Relaxed point defects in MoTe2 (P63/mmc)

Each is one defect in a periodic cell, named by the atoms that it adds and removes. Nearby atoms may have rearranged, and its site needn't be the most stable one. Unless it was free, the lattice is the bulk crystal's, which may come from another functional.

Sb in place of one Te atom (Mo18SbTe35, charge +1), relaxed in r2SCAN+rVV10:
54
Lattice="10.626 0 0 5.313 9.2024 0 0 0 14.1793" pbc="T T T"
Te 1.783 1.03 1.793
Te 5.324 1.033 1.801
Te 8.864 1.031 1.796
Te 3.548 4.097 1.805
Te 7.092 4.095 1.805
Te 10.637 4.1 1.794
Te 5.319 7.166 1.803
Te 8.862 7.166 1.801
Te 12.406 7.168 1.801
Mo 3.544 2.044 3.609
Mo 7.093 2.043 3.611
Mo 10.631 2.048 3.599
Mo 5.316 5.114 3.609
Mo 8.863 5.11 3.606
Mo 12.396 5.115 3.608
Mo 7.085 8.187 3.607
Mo 10.63 8.184 3.605
Mo 14.171 8.188 3.611
Te 1.771 1.037 5.394
Te 5.324 1.029 5.388
Te 8.88 1.037 5.4
Te 3.549 4.096 5.384
Te 7.095 4.095 5.387
Te 10.637 4.083 5.395
Te 5.322 7.165 5.386
Te 8.863 7.163 5.383
Te 12.406 7.165 5.387
Sb 10.62 2.032 8.747
Te 3.523 2.034 8.765
Te 7.078 2.034 8.763
Te 5.302 5.1 8.764
Te 8.842 5.096 8.77
Te 12.383 5.094 8.767
Te 7.07 8.169 8.77
Te 10.614 8.165 8.771
Te 14.161 8.174 8.764
Mo 1.776 1.012 10.542
Mo 5.312 1.024 10.543
Mo 8.852 1.018 10.537
Mo 3.544 4.087 10.542
Mo 7.074 4.084 10.542
Mo 10.623 4.095 10.544
Mo 5.307 7.145 10.542
Mo 8.85 7.151 10.549
Mo 12.402 7.15 10.544
Te 10.622 2.037 12.326
Te 10.623 8.172 12.347
Te 3.539 2.039 12.352
Te 7.078 2.039 12.352
Te 5.306 5.102 12.353
Te 8.846 5.105 12.352
Te 12.396 5.104 12.351
Te 7.076 8.167 12.351
Te 14.166 8.169 12.352

Sb in place of one Te atom (Mo18SbTe35, atomic moments summing to 0.9 μB), relaxed in r2SCAN+rVV10:
54
Lattice="10.626 0 0 5.313 9.2024 0 0 0 14.1793" pbc="T T T"
Te 1.775 1.023 1.769
Te 5.317 1.023 1.771
Te 8.859 1.023 1.77
Te 3.546 4.09 1.773
Te 7.088 4.089 1.772
Te 10.63 4.091 1.768
Te 5.316 7.158 1.772
Te 8.859 7.158 1.771
Te 12.401 7.158 1.771
Mo 3.542 2.041 3.572
Mo 7.086 2.041 3.572
Mo 10.627 2.043 3.569
Mo 5.313 5.109 3.571
Mo 8.857 5.108 3.57
Mo 12.395 5.11 3.571
Mo 7.084 8.179 3.57
Mo 10.627 8.178 3.57
Mo 14.168 8.179 3.572
Te 1.771 1.027 5.365
Te 5.318 1.024 5.362
Te 8.867 1.029 5.366
Te 3.547 4.092 5.36
Te 7.09 4.092 5.36
Te 10.63 4.087 5.365
Te 5.318 7.16 5.36
Te 8.86 7.159 5.36
Te 12.401 7.16 5.362
Te 3.527 2.037 8.818
Te 7.09 2.038 8.814
Sb 10.625 2.039 8.787
Te 5.309 5.105 8.812
Te 8.853 5.097 8.823
Te 12.388 5.095 8.818
Te 7.075 8.177 8.822
Te 10.622 8.172 8.825
Te 14.17 8.181 8.816
Mo 1.775 1.015 10.61
Mo 5.317 1.026 10.604
Mo 8.863 1.025 10.604
Mo 3.55 4.09 10.599
Mo 7.076 4.086 10.601
Mo 10.626 4.091 10.611
Mo 5.311 7.146 10.602
Mo 8.855 7.154 10.608
Mo 12.406 7.152 10.605
Te 3.544 2.042 12.402
Te 7.082 2.042 12.403
Te 10.627 2.039 12.392
Te 5.309 5.103 12.403
Te 8.845 5.104 12.403
Te 12.401 5.106 12.403
Te 7.077 8.165 12.403
Te 10.626 8.173 12.396
Te 14.171 8.171 12.402

One Mo vacancy (Mo23Te48, net moment 4 μB), relaxed in r2SCAN+rVV10:
71
Lattice="-10.6262 -6.1351 0 10.6262 -6.1351 0 0 0 14.1798" pbc="T T T"
Te -7.038 -8.197 1.708
Te 7.038 -8.197 1.708
Te -5.275 -5.144 1.708
Te -1.763 -5.064 1.708
Te 1.763 -5.064 1.708
Te 5.275 -5.144 1.708
Te -3.525 -8.19 1.773
Te 3.525 -8.19 1.773
Te 0 -2.025 1.773
Te -1.742 -11.231 1.901
Te 1.742 -11.231 1.901
Te 0 -8.214 1.901
Mo -5.319 -7.154 3.545
Mo 5.319 -7.154 3.545
Mo -1.808 -7.021 3.545
Mo 1.808 -7.021 3.545
Mo -6.947 -4.127 3.545
Mo -3.542 -4.09 3.545
Mo 0 -4.097 3.545
Mo 3.542 -4.09 3.545
Mo 6.947 -4.127 3.545
Mo -1.871 -1.122 3.545
Mo 1.871 -1.122 3.545
Te -1.742 -11.231 5.189
Te 1.742 -11.231 5.189
Te 0 -8.214 5.189
Te -3.525 -8.19 5.316
Te 3.525 -8.19 5.316
Te 0 -2.025 5.316
Te -7.038 -8.197 5.382
Te 7.038 -8.197 5.382
Te -5.275 -5.144 5.382
Te -1.763 -5.064 5.382
Te 1.763 -5.064 5.382
Te 5.275 -5.144 5.382
Te 0 -10.225 8.84
Te -8.855 -7.152 8.835
Te -5.31 -7.159 8.845
Te -1.766 -7.161 8.835
Te 1.766 -7.161 8.835
Te 5.31 -7.159 8.845
Te 8.855 -7.152 8.835
Te -7.089 -4.093 8.835
Te -3.542 -4.09 8.844
Te 0 -4.086 8.845
Te 3.542 -4.09 8.844
Te 7.089 -4.093 8.835
Mo -3.534 -8.185 10.635
Mo 0 -8.18 10.635
Mo 3.534 -8.185 10.635
Mo -8.855 -5.112 10.635
Mo -5.318 -5.11 10.635
Mo -1.771 -5.118 10.635
Mo 1.771 -5.118 10.635
Mo 5.318 -5.11 10.635
Mo 8.855 -5.112 10.635
Mo -3.538 -2.042 10.635
Mo 0 -2.036 10.635
Mo 3.538 -2.042 10.635
Te 0 -10.225 12.43
Te -8.855 -7.152 12.435
Te -5.31 -7.159 12.424
Te -1.766 -7.161 12.435
Te 1.766 -7.161 12.435
Te 5.31 -7.159 12.424
Te 8.855 -7.152 12.435
Te -7.089 -4.093 12.435
Te -3.542 -4.09 12.425
Te 0 -4.086 12.424
Te 3.542 -4.09 12.425
Te 7.089 -4.093 12.435
